Relaxed structures from a DFT study of these cases:
- solid In(C6H14NS)2Cl (C6H14NS has SMILES CN(C)CC(C)(C)[S-]); molecular crystal, 4 formula units per primitive cell
- gaseous In(C6H14NS)2Cl (C6H14NS has SMILES CN(C)CC(C)(C)[S-]); 4 formula units per primitive cell

They can include metastable forms, forms that only their symmetry keeps from distorting, and reference structures, such as a clean host or a free molecule. Many lattices were held, and may come from another functional.

The crystal (In(C6H14NS)2Cl), relaxed in rev-vdW-DF2 with the lattice free:
{"group": "P2_12_12_1", "cell": {"a": 10.587, "b": 11.033, "c": 15.157}, "sites": [["C", "4a", 0.0091, 0.5932, 0.4875], ["C", "4a", 0.0182, 0.7134, 0.2248], ["C", "4a", 0.0393, 0.1966, 0.954], ["C", "4a", 0.0595, 0.9461, 0.6464], ["C", "4a", 0.0694, 0.7288, 0.609], ["C", "4a", 0.0806, 0.3028, 0.0124], ["C", "4a", 0.0967, 0.9133, 0.2506], ["C", "4a", 0.1336, 0.8019, 0.7518], ["C", "4a", 0.1455, 0.8164, 0.1122], ["C", "4a", 0.1806, 0.5978, 0.0576], ["C", "4a", 0.2324, 0.7273, 0.0631], ["C", "4a", 0.2468, 0.7777, 0.9693], ["Cl", "4a", 0.245, 0.5153, 0.3065], ["H", "4a", 0.0028, 0.8471, 0.4578], ["H", "4a", 0.011, 0.4697, 0.9035], ["H", "4a", 0.0113, 0.6959, 0.2961], ["H", "4a", 0.0113, 0.9542, 0.2207], ["H", "4a", 0.0324, 0.6269, 0.1909], ["H", "4a", 0.0356, 0.5131, 0.527], ["H", "4a", 0.0484, 0.0089, 0.7022], ["H", "4a", 0.0524, 0.8185, 0.0784], ["H", "4a", 0.0648, 0.0658, 0.0596], ["H", "4a", 0.0708, 0.2555, 0.2984], ["H", "4a", 0.0794, 0.8988, 0.3214], ["H", "4a", 0.0831, 0.5989, 0.0314], ["H", "4a", 0.0923, 0.6231, 0.4492], ["H", "4a", 0.0984, 0.6447, 0.6426], ["H", "4a", 0.1177, 0.8715, 0.8026], ["H", "4a", 0.1216, 0.711, 0.7804], ["H", "4a", 0.135, 0.3708, 0.9757], ["H", "4a", 0.1414, 0.2696, 0.0663], ["H", "4a", 0.1503, 0.7607, 0.5685], ["H", "4a", 0.1532, 0.7817, 0.9377], ["H", "4a", 0.1551, 0.9578, 0.6178], ["H", "4a", 0.1774, 0.9754, 0.2433], ["H", "4a", 0.1816, 0.5511, 0.1218], ["H", "4a", 0.1879, 0.9069, 0.105], ["H", "4a", 0.1926, 0.2825, 0.4297], ["H", "4a", 0.2123, 0.1304, 0.4695], ["H", "4a", 0.2321, 0.8098, 0.7274], ["H", "4a", 0.2393, 0.5447, 0.0118], ["In", "4a", 0.1721, 0.2825, 0.7684], ["N", "4a", 0.0437, 0.8204, 0.6784], ["N", "4a", 0.1256, 0.7959, 0.208], ["S", "4a", 0.1078, 0.2723, 0.613], ["S", "4a", 0.1761, 0.1361, 0.8913]]}

A free molecule (12 C, 1 Cl, 28 H, 1 In, 2 N and 2 S atoms), relaxed in rev-vdW-DF2:
46
pbc="F F F"
H -3.274 -3.119 -2.908
H -1.805 -4.034 -2.476
H -1.691 -2.67 -3.617
H -3.742 -2.66 -0.42
H -2.413 -2.071 0.631
H -2.309 -3.677 -0.103
H 3.982 3.322 1.416
H 3.56 3.208 -0.321
H 2.62 4.269 0.759
H 2.429 2.283 3.185
H 1.168 3.349 2.507
H 0.841 1.619 2.68
H -4.268 0.887 -0.622
H -3.087 1.438 0.618
H -3.505 -0.282 0.511
H -2.945 1.896 -2.414
H -1.174 1.588 -2.462
H -1.877 2.518 -1.11
H 3.289 -1.168 2.684
H 1.647 -1.852 2.416
H 1.816 -0.204 3.047
H 3.918 -1.616 0.364
H 2.794 -1.122 -0.949
H 2.307 -2.394 0.205
H -1.964 -0.455 -2.904
H -3.556 -0.766 -2.162
H 3.421 0.875 -0.166
H 3.838 0.847 1.569
Cl -1.109 -0.319 2.336
S -0.117 -2.018 -1.272
S 0.835 2.224 -0.241
C -2.192 -3.031 -2.706
C -2.646 -2.645 -0.277
C 3.147 3.306 0.694
C 1.623 2.35 2.432
C -1.951 -2.083 -1.522
C 2.189 2.152 1.021
C -3.34 0.626 -0.077
C -2.047 1.681 -1.801
C 2.254 -0.938 2.365
C 2.855 -1.449 0.099
C -2.466 -0.697 -1.955
C 2.993 0.849 0.847
N -2.227 0.435 -1.028
N 2.25 -0.428 0.979
In -0.071 -0.021 0.15
